Trigonal Zn3ScInSe6 from first principles

This crystal was built from Zn3In2Se6 (R3; itself a constructed crystal) by replacing 50% of the In by Tl in an ordered pattern, then replacing Tl by Sc.

Method
VASP relaxed the cell in r2SCAN, with PBE PAW potentials (Sc_sv, Zn, Se, In_d), a 450 eV cutoff, Gaussian smearing of 0.02 eV. A copy was also relaxed with the hybrid HSE06 (VASP) and PBEsol (VASP).

Computing times, on virtual CPUs of a shared Intel Xeon server
Method | k-points | One run
r2SCAN (VASP) | 4×4×4 | not given
PBEsol (VASP) | 4×4×4 | not given
MS2 (GPAW) | 4×4×4 | 22 min on 6 CPUs
HSE06 (VASP) | 3×3×3 | not given
B3PW91 (VASP) | 2×2×2 | not given
One run is the wall time to compute the 11-atom cell from scratch, at fixed geometry with those k-points, plus any analysis of its bands, orbitals and charges, which differs between methods. Semilocal runs correct the energies, forces and stresses of HSE06 (VASP) for a coarse k-mesh, and a single run's time leaves them out.

The HSE06 k-mesh is coarse, which can put its gap about 0.05 eV off.

Structure
data_Zn3ScInSe6
_symmetry_space_group_name_H-M 'R3'
_symmetry_Int_Tables_number 146
_cell_length_a 7.02
_cell_length_b 7.02
_cell_length_c 19.933
_cell_angle_alpha 90
_cell_angle_beta 90
_cell_angle_gamma 120
loop_
_atom_site_label
_atom_site_fract_x
_atom_site_fract_y
_atom_site_fract_z
Zn1 0.0038 0.3176 0.0001
Se1 0 0 0.293
Se2 0 0 0.6291
Se3 0 0 0.953
Se4 0.3627 0.0286 0.1228
Sc1 0 0 0.1609
In1 0 0 0.4978

Properties
Property | r2SCAN | HSE06 | PBEsol
Band gap (eV) | 1.96 | 2.41 | 1.43
Formation energy (eV/atom) | −0.970 | −0.973 | −0.762
Volume per atom (Å³) | 25.78 | 26.10 | 24.93
Harmonic-mean electron mass (m_e) | 0.227 | 0.210 | 0.176
Harmonic-mean hole mass (m_e) | 0.70 | 0.67 | 0.46

In r2SCAN the gap is direct; the valence edge is mainly Se p; the conduction edge is mainly Se s and Zn s.

Stability
At 0 K, the machine-learned potential SevenNet-0 finds no imaginary vibration at the zone centre.